Relaxed structures from a DFT study of an O vacancy near the interface of orthorhombic Hf0.5Zr0.5O2(100) on amorphous SiO2

They can include metastable forms and reference structures, such as a clean host or a free molecule. Learned potentials proposed many of the starting structures, and made any amorphous part.

A periodic cell (Hf50O347Si74Zr50, charge +1, net moment 1 μB), relaxed in HSE06:
521
Lattice="11.3553 11.343 0 -11.2586 11.343 0 0 0 25.8547" pbc="T T T"
O 2.898 6.03 0.047
O -1.589 7.996 0.046
O -2.609 17.224 0.003
O -1.564 19.307 0.015
O -0.045 21.597 0.048
O -0.065 10.23 0.137
O 0.41 6.825 0.247
O -6.355 7.658 0.239
O 5.009 7.661 0.244
O -4.034 8.847 0.238
O -4.511 12.406 0.202
O 6.792 12.437 0.199
O 2.921 17.343 0.163
O 7.307 8.868 0.29
O -1.943 13.24 0.337
O 9.37 13.233 0.255
O 0.402 18.116 0.317
O -8.837 10.936 0.361
O 2.492 10.95 0.429
O -6.372 15.475 0.413
O 4.956 15.49 0.415
Zr -2.174 4.155 0.927
Hf 1.131 5.022 0.937
Zr -8.843 13.195 0.931
Zr 2.47 13.182 0.981
Zr -2.137 15.462 0.995
Hf 1.149 16.32 0.989
Hf -7.75 9.296 1.055
Hf 3.608 9.313 1.066
Zr 0.036 19.93 1.195
Zr 4.641 5.854 1.264
Zr 0.004 8.556 1.267
Zr -4.472 10.678 1.295
Zr 6.841 10.713 1.29
Zr 4.69 17.195 1.301
Hf -3.081 7.401 1.393
Hf 10.513 11.948 1.424
Hf -5.353 14.13 1.382
Hf 5.969 14.14 1.373
Hf -3.03 18.732 1.414
Hf -0.793 11.937 1.479
O -0.379 3.753 1.824
O -2.516 10.753 1.776
O 8.794 10.761 1.762
O -7.026 12.962 1.785
O 4.296 12.976 1.814
O -4.717 6.21 1.868
O 1.904 8.484 1.875
O -0.342 15.059 1.888
O -4.673 17.535 1.877
O 1.907 19.804 1.889
O 0.927 1.096 2.443
O 2.016 3.401 2.438
O -6.001 10.092 2.404
O 5.325 10.102 2.414
O 7.744 14.684 2.423
O 0.982 12.433 2.503
O -3.581 14.669 2.464
O 2.067 14.743 2.477
O -2.418 5.62 2.574
O 3.143 5.591 2.575
O -1.432 7.939 2.586
O -2.375 16.953 2.613
O -1.351 19.273 2.563
O -7.154 7.916 2.663
O 4.179 7.91 2.667
O -0.282 10.228 2.74
O 3.241 16.927 2.655
O -0.231 21.576 2.686
O -4.793 12.367 2.764
O 6.53 12.377 2.761
O 0.68 6.238 2.895
O -3.835 8.716 2.948
O 0.752 17.501 2.945
O 7.493 8.686 2.982
O -8.298 10.746 3.026
O -5.982 15.411 3.003
O 5.343 15.4 3.015
O -1.511 1.651 3.085
O 3.025 10.76 3.086
O -1.463 12.975 3.139
Zr 0.252 2.854 3.594
Zr -4.246 5.122 3.647
Zr 2.432 7.349 3.61
Zr -6.678 11.853 3.615
Zr 4.647 11.869 3.64
Zr 0.306 14.191 3.648
Zr 2.469 18.674 3.619
Zr -2.05 9.7 3.744
Zr 9.268 9.7 3.724
Zr -4.208 16.467 3.662
Hf 3.418 4.09 3.986
Hf -1.01 6.313 4.019
Hf -5.659 8.596 3.963
Hf 5.657 8.603 3.976
Hf -10.054 10.887 3.974
Hf 1.26 10.89 4.017
Hf -3.315 13.16 4.039
Hf 8.006 13.166 4.017
Hf 3.479 15.427 4.029
Hf -0.954 17.649 4.031
O -0.949 4.261 4.515
O -5.467 6.542 4.478
O 5.838 6.549 4.485
O 1.265 8.801 4.513
O -3.2 11.113 4.549
O 8.116 11.115 4.54
O 3.569 13.343 4.506
O -7.743 13.351 4.461
O 1.31 20.145 4.508
O -0.904 15.597 4.55
O 0.518 1.289 5.013
O -6.232 10.349 5.027
O 5.074 10.354 5.049
O 2.765 5.823 5.074
O -1.729 8.099 5.074
O 0.562 12.633 5.078
O -3.958 14.911 5.073
O 7.356 14.909 5.053
O 2.81 17.164 5.122
O -1.679 19.443 5.059
O 1.682 3.561 5.219
O -2.829 5.833 5.222
O -2.782 17.174 5.233
O -7.351 8.084 5.268
O 3.955 8.09 5.276
O -0.584 10.38 5.309
O 1.738 14.897 5.256
O -0.534 21.725 5.268
O -5.059 12.643 5.352
O 6.25 12.643 5.353
O 0.198 6.544 5.706
O -4.325 8.829 5.668
O 6.976 8.837 5.68
O -8.816 11.103 5.705
O 9.24 13.384 5.745
O -6.572 15.617 5.7
O 4.745 15.617 5.723
O 0.245 17.885 5.724
O 2.475 11.102 5.755
O -2.083 13.374 5.778
Zr -2.195 4.088 6.291
Zr 4.58 6.342 6.273
Zr 0.078 8.635 6.283
Zr -4.445 10.895 6.292
Zr 6.858 10.896 6.297
Zr -8.944 13.152 6.267
Zr 2.358 13.151 6.313
Zr -2.146 15.43 6.308
Zr 4.629 17.692 6.283
Zr 0.133 19.979 6.268
Hf 1.36 5.138 6.636
Hf -3.182 7.434 6.598
Hf -7.652 9.685 6.608
Hf 3.651 9.685 6.63
Hf -0.89 11.982 6.641
Hf 10.42 11.981 6.597
Hf -3.134 18.777 6.592
Hf -5.403 14.234 6.657
Hf 5.905 14.227 6.669
Hf 1.414 16.486 6.666
O -4.876 6.251 7.118
O 1.921 8.575 7.144
O -4.832 17.599 7.116
O 1.977 19.922 7.138
O -0.361 3.999 7.172
O -2.626 10.849 7.198
O 8.681 10.861 7.185
O -7.128 13.111 7.196
O 4.177 13.108 7.229
O -0.312 15.338 7.194
O 0.828 1.144 7.579
O -5.896 10.242 7.649
O -1.364 19.311 7.643
O 3.132 5.677 7.656
O -1.409 7.968 7.66
O 5.404 10.251 7.679
O 0.879 12.492 7.658
O -3.634 14.792 7.725
O 7.675 14.785 7.708
O 3.197 17.015 7.694
O -2.482 17.045 7.848
O -0.219 21.568 7.814
O 1.987 3.404 7.926
O -2.528 5.698 7.851
O -7.029 7.992 7.873
O 4.266 7.994 7.883
O -0.269 10.231 7.867
O -4.738 12.518 7.981
O 6.559 12.51 7.992
O 2.034 14.753 7.961
O 0.753 6.292 8.328
O -3.776 8.579 8.333
O 7.52 8.59 8.326
O 0.813 17.627 8.347
O -1.529 1.776 8.414
O -8.228 10.832 8.367
O 3.06 10.837 8.399
O -1.48 13.117 8.443
O -6.011 15.333 8.405
O 5.297 15.319 8.427
Zr 0.186 2.883 8.936
Zr -4.365 5.228 8.911
Zr 2.491 7.431 8.864
Zr 9.234 9.744 8.874
Zr -2.085 9.751 8.906
Zr -4.309 16.574 8.906
Zr 2.559 18.783 8.882
Zr -6.508 11.981 8.953
Zr 4.778 11.99 8.985
Zr 0.226 14.247 8.97
Hf -10.08 10.823 9.131
Hf -1.094 6.437 9.185
Hf 1.214 10.868 9.185
Hf -1.043 17.776 9.183
Hf 3.434 4.023 9.329
Hf -5.593 8.707 9.29
Hf 5.709 8.716 9.287
Hf -3.328 13.28 9.346
Hf 7.984 13.27 9.334
Hf 3.478 15.395 9.359
O -5.595 6.618 9.689
O 5.707 6.63 9.681
O 1.249 8.802 9.688
O 1.269 20.118 9.65
O -0.939 15.712 9.838
O -0.945 4.384 9.851
O -3.023 11.285 9.964
O 8.307 11.283 9.976
O -7.708 13.308 9.997
O 3.57 13.319 10.042
O 0.659 1.216 10.086
O 2.743 5.812 10.218
O -6.104 10.475 10.238
O 0.633 12.592 10.207
O -1.651 19.512 10.23
O -1.686 8.173 10.273
O 5.117 10.459 10.288
O 2.793 17.185 10.262
O -0.535 21.729 10.346
O -2.873 5.983 10.415
O -0.589 10.399 10.405
O 7.363 15.049 10.39
O -3.946 15.062 10.403
O -2.837 17.329 10.4
O 1.619 3.523 10.61
O -7.397 8.215 10.557
O 3.873 8.194 10.563
O -5.053 12.807 10.625
O 6.242 12.793 10.623
O 1.661 14.909 10.651
O 7.02 8.972 10.943
O 0.065 6.604 11.001
O -4.26 8.95 10.958
O -6.576 15.645 11.03
O 4.725 15.672 11.047
O 0.065 17.912 11.015
O -2.14 2.216 11.124
O -9.036 10.839 11.111
O 2.255 10.889 11.141
O -2.113 13.564 11.163
Zr 4.475 6.384 11.423
Zr 0.188 20.021 11.439
Zr -2.265 4.271 11.487
Zr 0.165 8.694 11.451
Zr -9.072 12.874 11.507
Zr -2.214 15.637 11.498
Zr 4.518 17.766 11.453
Hf 10.027 11.754 11.649
Zr 2.2 12.95 11.573
Zr -4.533 10.967 11.663
Zr 6.751 10.975 11.682
Hf -1.232 11.812 11.702
Hf 1.21 5.225 11.786
Hf -3.018 18.914 11.83
Hf -3.042 7.565 11.858
Hf 1.286 16.63 11.866
O -4.895 6.422 12.147
Hf -5.335 14.379 12.085
Hf 5.941 14.38 12.086
O -4.86 17.719 12.138
Hf 3.417 9.534 12.213
Hf -7.952 9.519 12.325
O 1.875 19.595 12.288
O 1.818 8.355 12.403
O -0.441 3.965 12.502
O -0.394 15.363 12.523
O 0.264 1.463 12.586
O -2.8 11.076 12.584
O 8.458 11.134 12.598
O 2.984 5.77 12.759
O 0.266 12.876 12.785
O 3.06 17.184 12.84
O -1.36 19.533 12.877
O -0.289 21.674 12.92
O -2.518 5.799 13.004
O -1.332 8.168 12.973
O -0.298 10.362 12.986
O -7.771 12.287 12.954
O 3.51 12.332 12.979
O -2.481 17.162 12.991
O -6.104 10.373 13.065
O 5.181 10.396 13.067
O -5.148 12.596 13.12
O 6.12 12.612 13.133
O 4.617 7.717 13.155
O -6.671 7.755 13.19
O -3.799 15.158 13.218
O 7.487 15.156 13.179
O 1.898 3.212 13.258
O 1.948 14.644 13.289
Si 0.277 2.842 13.401
O 7.286 8.289 13.522
O -6.725 14.718 13.538
Si 6.109 7.236 13.55
Si -5.181 7.261 13.57
O -3.976 8.288 13.563
Si 0.301 14.309 13.551
O 4.585 14.771 13.556
O 0.786 5.814 13.728
Si -6.436 11.824 13.764
Si 4.835 11.84 13.785
O 0.864 17.182 13.802
Si -1.002 9.354 14.016
Si -0.916 20.633 14.007
Si -3.521 5.135 14.119
Si -3.453 16.505 14.134
Si 2.274 6.019 14.241
O -8.587 9.861 14.191
O 2.898 9.868 14.207
Si 2.342 17.476 14.338
Si 3.175 3.431 14.358
Si 3.233 14.865 14.388
O -4.825 6.023 14.598
O -4.781 17.365 14.599
O 0.359 20.085 14.814
O -0.264 2.664 14.861
O 0.363 9.039 15.038
O 2.889 4.819 15.124
O 2.562 7.337 15.095
Si 2.147 8.861 15.136
O 9.209 9.622 15.108
O -2.091 9.627 15.177
O 2.977 16.243 15.182
O 2.578 18.794 15.213
Si 1.924 20.283 15.195
O -6.462 11.96 15.392
O 4.807 11.984 15.412
O -2.688 4.868 15.472
O -8.352 13.642 15.479
O 2.935 13.695 15.464
O -2.582 16.319 15.479
O -10.898 11.649 16.003
Si -0.239 1.781 16.214
O -1.966 7.269 16.294
O 0.578 11.394 16.269
Si -7.102 13.121 16.356
Si 4.153 13.149 16.364
O -1.761 18.706 16.408
O -6.107 14.411 16.493
O 5.134 14.443 16.533
Si -2.229 8.829 16.609
Si 0.449 9.824 16.586
O 9.569 12.942 16.631
Si -2.05 20.297 16.598
Si -1.996 5.693 16.684
O 1.952 9.254 16.731
Si -1.823 17.12 16.68
O 1.823 20.903 16.709
O -1.538 12.668 16.844
O -0.396 16.381 16.914
O -0.568 5.014 17.013
O 0.691 14.015 17.183
Si 0.582 21.839 17.16
O 0.55 2.676 17.307
Si 0.032 12.545 17.263
O -3.679 14.232 17.302
O -3.603 9.114 17.429
O 7.786 9.162 17.39
O -0.866 9.373 17.394
O 7.549 14.397 17.395
O -0.817 21.021 17.379
Si -5.124 14.828 17.705
Si 6.073 14.884 17.77
O -7.535 12.723 17.87
O 3.681 12.731 17.867
Si -2.455 13.435 17.942
Si 8.77 13.506 17.91
Si -0.092 15.205 17.988
O -5.036 16.411 18.045
Si -0.229 3.849 18.109
O -2.734 5.583 18.096
O 6.095 16.465 18.145
O -2.522 16.891 18.106
O -10.5 11.331 18.522
O -1.417 14.482 18.623
O -1.55 3.116 18.727
O 8.179 12.265 18.736
O 0.29 11.994 18.753
Si -4.375 8.88 18.889
Si 7.127 8.898 18.874
O -3.008 12.294 18.917
Si -4.033 5.788 19.001
O -5.648 14.07 19.029
Si -3.861 17.109 18.951
O 5.569 14.058 19.058
O 7.313 7.34 19.192
O -5.988 8.986 19.152
O 5.535 9.097 19.224
O 0.765 15.73 19.226
O 0.654 4.455 19.285
O -4.082 7.36 19.283
Si -6.979 13.206 19.336
Si 4.253 13.174 19.343
O 1.319 7.021 19.59
O 0.995 9.672 19.676
O 1.289 18.261 19.689
O 7.921 9.883 19.881
O -3.759 9.966 19.896
Si 0.191 11.02 20.03
Si 8.508 11.375 20.038
Si 0.349 22.303 20.012
Si -2.82 11.247 20.122
O 4.686 11.853 20.135
O 0.522 20.717 20.08
O 10.083 11.337 20.249
O -6.543 11.906 20.16
Si 1.188 5.563 20.301
O -1.345 10.653 20.265
O -7.947 14.055 20.336
Si 1.208 16.783 20.338
O -3.883 5.045 20.415
Si 1.607 8.383 20.429
O 3.295 13.994 20.377
O -3.781 16.385 20.383
O 3.196 8.642 20.496
O -8.31 8.739 20.468
Si -6.705 8.774 20.62
Si 1.513 19.584 20.593
Si 4.789 8.803 20.657
O 2.646 5.159 20.837
O 2.674 16.44 20.889
O -10.182 11.746 21.134
O -6.177 15.725 21.221
O 5.096 15.661 21.234
O 0.769 11.764 21.317
O 7.883 12.121 21.3
Si 3.552 3.957 21.385
O -6.176 7.436 21.364
O 5.375 7.479 21.375
O -3.155 12.071 21.439
Si 3.574 15.233 21.425
O 0.216 5.707 21.589
O 0.236 16.827 21.64
O -6.29 9.927 21.679
O 5.093 9.971 21.744
Si -6.561 11.505 21.73
Si 4.664 11.516 21.723
Si -4.651 15.929 21.665
Si 6.601 15.937 21.697
O 0.845 8.209 21.866
O 1.017 19.273 22.102
O -4.021 14.535 22.165
O 7.26 14.577 22.241
O 3.193 11.715 22.298
O -7.96 11.815 22.415
Si 7.2 12.985 22.444
Si -3.979 12.96 22.467
Si -9.541 11.991 22.578
Si 1.649 11.963 22.637
O -5.462 12.342 22.562
O 5.67 12.471 22.556
Si 0.432 6.86 22.717
O -4.827 5.762 22.818
O -4.679 17.064 22.827
Si 0.472 17.922 22.826
Si -5.862 7.01 22.898
Si 5.592 7.008 22.909
O 3.289 3.717 22.974
O 3.338 14.995 23.015
O 1.373 2.118 23.159
O 1.39 13.441 23.234
O 4.197 6.706 23.646
O 1.685 6.544 23.661
O -0.879 6.868 23.661
O -5.149 8.209 23.747
O -10.052 10.907 23.678
O -0.879 18.034 23.694
O 4.135 18.002 23.678
O 6.298 8.188 23.789
O 1.238 10.873 23.766
O 8.059 12.726 23.794
O -3.153 12.793 23.845
O 1.659 17.557 23.844
Si 2.48 2.878 24.11
Si 2.524 14.182 24.162
Si 2.904 7.036 24.602
Si 2.863 18.278 24.67
O -7.952 13.132 24.954
O 3.353 13.085 24.989
Si -1.079 6.489 25.247
O 2.798 8.547 25.154
O 2.713 19.807 25.169
Si -5.423 8.678 25.252
Si 5.946 8.683 25.268
Si -10.153 11.091 25.263
Si 1.165 11.076 25.344
Si -3.321 13.259 25.347
Si 7.975 13.261 25.29
Si -1.063 17.76 25.295
O 1.849 3.61 25.471
O -0.599 4.852 25.516
O 1.911 14.915 25.53
O -6.088 10.102 25.642
O 5.274 10.112 25.638
O 7.507 14.767 25.646
O -0.571 16.125 25.579
O -3.819 14.754 25.704
O 0.6 1.215 25.777
O -2.641 5.925 25.799
O 0.643 12.542 25.84
